Relaxed surfaces of KTh2Si6N11 (P4bm)

Miller indices refer to the conventional cell with roughly a = 10.2 Å, c = 4.8 Å. A slab's termination, or an adsorbate's site, needn't be the most stable one. Unless it was free, the lattice is the bulk crystal's, which may come from another functional.

A (110) slab (4 K, 44 N, 24 Si and 8 Th atoms), relaxed in r2SCAN with the first 32 atoms held:
80
Lattice="4.8089 0 0 0 14.3972 0 0 0 30.0172" pbc="T T F"
N 0.945 1.164 12.772
N 0.945 6.035 12.772
Si 2.64 0.941 12.954
Si 2.64 6.258 12.954
N 3.116 7.938 13.051
Si 0.297 10.798 13.077
N 3.116 13.658 13.051
N 3.453 10.798 13.665
N 0.945 9.435 13.845
N 0.945 12.161 13.845
Th 0.077 3.599 14.084
Si 2.64 9.253 14.068
Si 2.64 12.342 14.068
N 3.116 1.958 14.269
N 3.116 5.241 14.269
K 0.16 0 15.009
K 0.16 7.199 15.009
N 3.116 9.156 15.748
N 3.116 12.44 15.748
Si 2.64 2.055 15.949
Si 2.64 5.144 15.949
Th 0.077 10.798 15.933
N 0.945 2.236 16.172
N 0.945 4.962 16.172
N 3.453 3.599 16.352
Si 0.297 3.599 16.94
N 3.116 0.739 16.966
N 3.116 6.459 16.966
Si 2.64 8.139 17.063
Si 2.64 13.456 17.063
N 0.945 8.362 17.245
N 0.945 13.234 17.245
K 0.227 0.073 7.696
N 3.389 2.015 8.636
Th 4.767 3.749 8.73
N 3.179 5.106 8.676
N 0.837 12.253 9.137
N 0.813 9.337 9.225
N 3.276 10.778 9.183
Si 2.436 9.261 9.262
Si 2.462 12.288 9.288
Si 0.155 10.806 9.692
N 3.212 13.681 9.699
Si 2.738 1.033 9.843
N 3.139 7.888 9.781
Si 2.649 6.172 9.851
N 1.04 1.075 10.069
N 0.946 6.071 10.065
N 3.502 1.305 11.434
Si 0.332 1.926 11.36
N 0.334 3.592 11.35
Si 0.296 5.26 11.401
N 3.462 5.863 11.441
Th 0.138 8.069 11.42
N 0.223 10.874 11.396
Th 0.168 13.497 11.505
Th 0.168 6.299 18.512
Th 0.138 0.871 18.597
N 0.223 3.675 18.621
N 3.502 8.503 18.583
Si 0.296 12.459 18.616
N 3.462 13.062 18.576
Si 0.332 9.124 18.657
N 0.334 10.791 18.667
N 1.04 8.274 19.949
N 0.946 13.27 19.952
N 3.139 0.69 20.236
Si 2.738 8.232 20.175
Si 2.649 13.371 20.166
Si 0.155 3.607 20.325
N 3.212 6.482 20.318
Si 2.462 5.09 20.729
N 0.813 2.138 20.793
Si 2.436 2.063 20.756
N 3.276 3.579 20.834
N 0.837 5.055 20.88
Th 4.767 10.948 21.288
N 3.179 12.305 21.342
N 3.389 9.214 21.382
K 0.227 7.272 22.322

A (110) slab (4 K, 44 N, 24 Si and 8 Th atoms), relaxed in r2SCAN with the first 32 atoms held:
80
Lattice="4.8089 0 0 0 14.3972 0 0 0 29.2778" pbc="T T F"
N 0.945 8.362 12.772
N 0.945 13.234 12.772
Si 2.64 8.139 12.954
Si 2.64 13.456 12.954
N 3.116 0.739 13.051
Si 0.297 3.599 13.077
N 3.116 6.459 13.051
N 3.453 3.599 13.665
N 0.945 2.236 13.845
N 0.945 4.962 13.845
Si 2.64 2.055 14.068
Si 2.64 5.144 14.068
Th 0.077 10.798 14.084
N 3.116 9.156 14.269
N 3.116 12.44 14.269
K 0.16 0 15.009
K 0.16 7.199 15.009
N 3.116 1.958 15.748
N 3.116 5.241 15.748
Th 0.077 3.599 15.933
Si 2.64 9.253 15.949
Si 2.64 12.342 15.949
N 0.945 9.435 16.172
N 0.945 12.161 16.172
N 3.453 10.798 16.352
Si 0.297 10.798 16.94
N 3.116 7.938 16.966
N 3.116 13.658 16.966
Si 2.64 0.941 17.063
Si 2.64 6.258 17.063
N 0.945 1.164 17.245
N 0.945 6.035 17.245
K 0.19 7.218 7.662
K 0.19 14.378 7.662
N 3.309 9.198 8.627
N 3.309 12.398 8.627
Th 4.747 10.798 8.726
N 0.859 2.144 9.159
N 3.31 3.599 9.194
N 0.859 5.055 9.159
Si 2.482 2.094 9.294
Si 2.482 5.105 9.294
N 3.226 0.705 9.709
Si 0.19 3.599 9.695
N 3.226 6.494 9.709
Si 2.712 8.211 9.86
Si 2.712 13.384 9.86
N 1.011 8.275 10.054
N 1.011 13.321 10.054
N 0.354 10.798 11.245
N 0.259 3.599 11.389
N 3.492 8.517 11.432
Si 0.329 9.125 11.365
Si 0.329 12.471 11.365
N 3.492 13.079 11.432
Th 0.167 0.9 11.554
Th 0.167 6.299 11.554
N 0.31 3.599 18.507
N 3.474 1.316 18.57
Si 0.295 1.944 18.62
Si 0.295 5.255 18.62
N 3.474 5.882 18.57
Th 0.144 8.076 18.644
N 0.177 10.798 18.612
Th 0.144 13.52 18.644
N 0.981 1.166 19.954
N 0.981 6.032 19.954
Si 2.677 1.038 20.164
Si 2.677 6.16 20.164
N 3.113 7.899 20.241
N 3.113 13.697 20.241
Si 0.112 10.798 20.327
N 0.783 9.333 20.804
Si 2.41 9.275 20.78
N 3.234 10.798 20.849
N 0.783 12.263 20.804
Si 2.41 12.321 20.78
N 3.3 2.113 21.297
Th 0.014 3.599 21.335
N 3.3 5.086 21.297

A (111) slab (6 K, 66 N, 36 Si and 12 Th atoms), relaxed in r2SCAN with the first 40 atoms held:
120
Lattice="11.259 0 0 2.0539 11.0701 0 0 0 27.3218" pbc="T T F"
N 9.172 0.013 11.809
N 6.288 3.481 11.809
Si 10.765 0.813 11.99
Si 7.365 4.901 11.99
Si 1.356 5.808 12.256
N 1.459 4.122 12.369
N 6.15 6.075 12.44
N 10.975 6.218 12.369
N 2.493 10.473 12.44
Si 6.162 7.797 12.609
Si 4.187 10.172 12.609
N 4.319 2.078 12.964
Th 4.226 4.716 13
Th 12.065 8.829 13
N 9.487 9.402 12.964
N 10.752 2.125 13.117
N 8.653 4.649 13.117
N 4.57 8.481 13.062
N 7.006 1.144 13.219
Si 5.958 2.442 13.183
N 2.403 6.679 13.219
Si 10.145 10.948 13.183
Si 0.709 3.262 13.654
Si 9.993 5.637 13.654
N 7.095 8.446 13.938
N 4.996 10.971 13.938
Si 3.488 7.581 14.109
Si 3.337 1.551 14.273
Si 8.79 8.533 14.273
Th 8.828 2.66 14.486
N 6.062 3.527 14.479
N 11.23 10.852 14.479
N 1.997 2.622 14.615
N 10.891 4.375 14.555
N 9.599 7.02 14.615
K 0.426 0.354 15.068
K 7.083 5.89 15.068
N 4.574 6.712 15.075
N 2.831 8.808 15.075
Th 5.408 9.178 15.513
N 11.337 1.452 7.866
N 8.099 5.347 7.866
Si 1.455 2.246 8.343
Si 9.13 6.556 8.343
N 2.631 1.054 8.418
N 8.173 7.93 8.418
N 3.713 5.827 8.467
N 1.804 8.123 8.467
Si 3.265 7.396 8.571
Si 10.068 1.56 9.045
N 1.593 3.747 9.044
N 6.278 3.837 9.009
Si 7.973 4.08 9.045
N 10.631 6.417 9.044
N 4.491 8.416 9.027
N 11.574 11.008 9.009
Si 4.078 0.741 9.11
Si 8.129 9.409 9.11
N 6.628 10.193 9.051
N 9.234 2.997 9.22
Th 6.115 6.175 9.153
Th 2.584 10.421 9.153
Si 2.761 4.903 9.6
Si 11.981 7.356 9.6
Si 5.502 9.256 10.064
N 4.999 1.573 10.174
N 9.115 10.163 10.174
Si 5.379 3.249 10.314
Si 10.832 10.231 10.314
N 11.179 1.479 10.46
Th 10.788 4.29 10.521
N 8.096 5.186 10.46
N 1.654 6.057 10.479
N 4.022 4.309 10.636
N 11.627 8.703 10.636
N 6.6 8.402 11.038
N 4.863 10.492 11.038
K 2.405 2.055 11.235
K 9.116 7.525 11.235
Th 7.383 10.82 11.899
N 4.226 1.757 15.802
N 9.155 9.37 15.802
Si 5.328 3.161 16.005
Si 10.736 10.197 16.005
Si 10.548 4.09 16.264
N 10.694 2.417 16.39
N 4.109 4.346 16.402
N 8.93 4.538 16.39
N 11.679 8.782 16.402
Si 4.07 6.043 16.57
Si 2.081 8.434 16.57
N 6.765 10.306 16.899
N 8.736 0.47 17.026
N 6.659 2.969 17.026
N 2.498 6.758 16.956
Th 2.232 3.062 17.076
Th 10.074 7.171 17.076
N 2.292 0.54 17.188
N 11.597 4.962 17.195
N 7.605 7.69 17.188
Si 4.017 0.727 17.265
Si 8.104 9.352 17.265
Si 9.875 1.607 17.711
Si 7.984 3.881 17.711
N 5.032 6.738 17.884
N 2.94 9.253 17.884
Si 6.71 6.55 18
Si 3.062 10.937 18
Si 1.373 5.823 18.12
Th 6.884 1.043 18.463
N 4.598 1.609 18.535
N 9.077 9.762 18.535
N 11.087 0.793 18.617
N 8.76 2.603 18.593
N 7.404 5.221 18.617
N 2.638 5.054 18.94
N 12.106 7.206 18.94
Th 3.145 7.296 19.289
K 5.037 4.013 19.477
K 11.521 9.756 19.477

A (001) slab (6 K, 66 N, 36 Si and 12 Th atoms), relaxed in r2SCAN with the first 52 atoms held:
120
Lattice="10.1804 0 0 0 10.1804 0 0 0 30.0466" pbc="T T F"
Th 3.199 1.891 12.619
Th 8.289 3.199 12.619
Th 1.891 6.981 12.619
Th 6.981 8.289 12.619
K 0 0 12.702
K 5.09 5.09 12.702
Si 6.269 1.179 12.839
Si 1.179 3.911 12.839
Si 9.001 6.269 12.839
Si 3.911 9.001 12.839
N 5.09 0 12.883
N 0 5.09 12.883
N 7.776 0.758 13.487
N 0.758 2.404 13.487
N 5.849 2.686 13.487
N 2.686 4.332 13.487
N 7.494 5.849 13.487
N 4.332 7.494 13.487
N 9.422 7.776 13.487
N 2.404 9.422 13.487
Si 8.062 0.788 15.181
Si 0.788 2.118 15.181
Si 5.878 2.972 15.181
Si 2.972 4.303 15.181
Si 7.208 5.878 15.181
Si 4.303 7.208 15.181
Si 9.393 8.062 15.181
Si 2.118 9.393 15.181
N 1.907 0.861 15.658
N 9.319 1.907 15.658
N 4.229 3.183 15.658
N 6.997 4.229 15.658
N 3.183 5.952 15.658
N 5.952 6.997 15.658
N 0.861 8.273 15.658
N 8.273 9.319 15.658
N 6.685 1.595 15.995
N 1.595 3.495 15.995
N 8.586 6.685 15.995
N 3.495 8.586 15.995
Th 3.199 1.891 17.428
Th 8.289 3.199 17.428
Th 1.891 6.981 17.428
Th 6.981 8.289 17.428
K 0 0 17.511
K 5.09 5.09 17.511
Si 6.269 1.179 17.647
Si 1.179 3.911 17.647
Si 9.001 6.269 17.647
Si 3.911 9.001 17.647
N 5.09 0 17.691
N 0 5.09 17.691
K 0.208 0 7.365
K 4.882 5.09 7.365
N 10.032 5.043 7.824
N 5.239 10.134 7.824
Si 6.256 1.323 7.879
Si 9.015 6.413 7.879
Si 1.166 4.115 8.306
Si 3.924 9.206 8.306
N 7.724 0.721 8.64
N 2.71 4.441 8.645
N 7.546 5.812 8.64
N 2.38 9.531 8.645
N 0.508 2.604 8.667
N 5.991 2.812 8.654
Th 8.375 3.405 8.666
N 4.582 7.694 8.667
N 9.28 7.902 8.654
Th 6.895 8.495 8.666
Si 0.83 2.121 10.321
Si 3.008 4.318 10.32
Si 4.26 7.211 10.321
Si 2.083 9.408 10.32
Si 8.034 0.797 10.35
Si 5.814 2.967 10.353
Si 7.236 5.887 10.35
Si 9.456 8.057 10.353
N 9.276 1.966 10.751
N 7.073 4.211 10.761
N 5.995 7.057 10.751
N 8.197 9.301 10.761
N 1.836 0.854 10.877
N 4.245 3.223 10.888
N 3.255 5.944 10.877
N 0.845 8.313 10.888
N 1.594 3.516 11.15
N 3.496 8.606 11.15
N 6.66 1.595 11.153
N 8.61 6.685 11.153
N 5.886 2.717 18.23
N 9.384 7.807 18.23
N 7.756 0.708 18.271
N 0.75 2.404 18.294
N 2.73 4.263 18.251
N 7.515 5.798 18.271
N 4.341 7.494 18.294
N 2.36 9.354 18.251
Si 7.976 0.726 20.021
Si 0.784 2.126 20.039
Si 5.928 2.946 19.966
Si 2.988 4.206 19.981
Si 7.295 5.816 20.021
Si 4.307 7.216 20.039
Si 9.343 8.036 19.966
Si 2.102 9.296 19.981
N 1.992 0.832 20.409
N 9.339 1.705 20.398
N 4.213 3.019 20.377
N 6.958 4.199 20.412
N 3.098 5.922 20.409
N 5.932 6.796 20.398
N 0.877 8.11 20.377
N 8.313 9.29 20.412
N 6.387 1.351 20.627
N 8.884 6.441 20.627
N 1.423 3.699 20.682
N 3.667 8.789 20.682
Th 4.267 0.786 21.236
Th 0.824 5.876 21.236

A (101) slab (6 K, 66 N, 36 Si and 12 Th atoms), relaxed in r2SCAN with the first 50 atoms held:
120
Lattice="10.1804 0 0 0 11.259 0 0 0 29.5015" pbc="T T F"
Th 1.891 1.248 12.112
N 4.229 8.317 12.134
Si 0.788 7.151 12.158
N 1.595 8.743 12.306
Si 9.001 0.698 12.615
N 9.422 2.338 12.557
N 4.332 2.082 12.678
Si 8.062 5.947 12.726
N 9.319 7.163 12.679
K 5.09 10.833 12.995
N 1.907 6.218 13.126
N 6.685 7.025 13.117
N 0 10.91 13.158
N 7.494 0.595 13.381
Si 2.118 4.523 13.399
Si 1.179 9.825 13.622
Th 8.289 9.087 13.728
N 8.273 4.66 13.862
Si 9.393 3.32 13.968
N 2.686 10.482 14.029
Si 4.303 2.548 14.332
N 0.861 3.714 14.308
Th 3.199 7.905 14.286
N 3.495 4.141 14.48
N 5.849 8.994 14.731
Si 6.269 7.355 14.789
Si 7.208 1.345 14.901
N 5.952 2.561 14.853
N 0.758 8.739 14.852
K 0 6.23 15.169
N 3.183 1.615 15.3
N 8.586 2.422 15.292
N 5.09 6.307 15.333
N 7.776 7.251 15.555
Si 2.972 11.179 15.573
Si 3.911 5.222 15.796
Th 6.981 4.485 15.902
N 6.997 0.057 16.036
Si 5.878 9.976 16.142
N 2.404 5.88 16.203
Th 1.891 3.302 16.46
Si 0.788 9.204 16.506
N 4.229 10.371 16.482
N 1.595 10.797 16.654
N 9.422 4.392 16.905
Si 9.001 2.752 16.963
N 4.332 4.136 17.026
N 9.319 9.217 17.027
Si 8.062 8.001 17.075
K 5.09 1.628 17.343
Si 1.15 5.137 8.129
N 2.027 6.53 8.148
N 9.618 0.317 8.181
N 9.685 5.067 8.186
N 10.178 8.619 8.472
Si 9.281 10.023 8.466
N 2.209 3.939 8.581
Si 8.345 4.185 8.632
N 7.058 5.229 8.708
Si 1.337 7.802 9.079
N 7.808 9.54 9.12
Si 2.103 2.523 9.359
N 8.381 2.715 9.435
Si 9.388 1.289 9.511
Th 8.5 7.277 9.673
N 2.79 8.358 9.765
N 0.84 1.724 10.046
N 3.543 2.008 10.126
Th 3.406 6.161 10.192
N 5.951 0.391 10.339
Si 4.324 0.492 10.314
Si 6.389 5.3 10.272
N 5.716 6.867 10.403
Si 7.256 10.479 10.447
N 0.673 6.843 10.458
N 5.252 4.136 10.809
N 8.55 0.43 10.896
K 0.077 4.266 10.983
N 3.165 10.804 11.01
N 7.813 5.209 11.216
Si 2.969 9.109 11.253
Si 4.014 3.207 11.435
Th 7.086 2.504 11.557
N 7.019 9.209 11.618
N 2.51 3.903 11.788
Si 5.872 7.904 11.785
N 0.172 1.839 17.259
N 1.899 8.28 17.479
N 6.658 9.064 17.482
Si 2.158 6.606 17.738
N 7.6 2.506 17.835
Si 1.068 0.632 17.959
N 8.341 6.696 18.129
Th 8.367 11.087 18.187
Si 9.376 5.35 18.334
N 2.58 1.335 18.398
N 0.876 5.781 18.586
Si 4.453 4.678 18.658
Th 3.092 9.965 18.665
N 3.535 6.185 18.801
N 6.117 4.612 18.96
N 0.342 10.917 19.08
Si 6.234 9.273 19.236
Si 7.363 3.419 19.311
N 6.164 11.007 19.29
N 4.673 8.646 19.529
Si 3.295 2.04 19.707
N 3.388 3.699 19.712
N 8.702 4.517 19.719
K 10.15 8.49 19.989
N 7.507 8.643 20.088
Th 7.107 6.442 20.246
Si 5.807 1.028 20.275
Si 4.006 7.25 20.258
N 6.826 2.291 20.491
Th 1.89 5.393 20.556
N 4.177 1.082 20.711
N 2.371 7.429 20.792
N 5.018 6.253 21.14
K 5.167 3.725 22.066
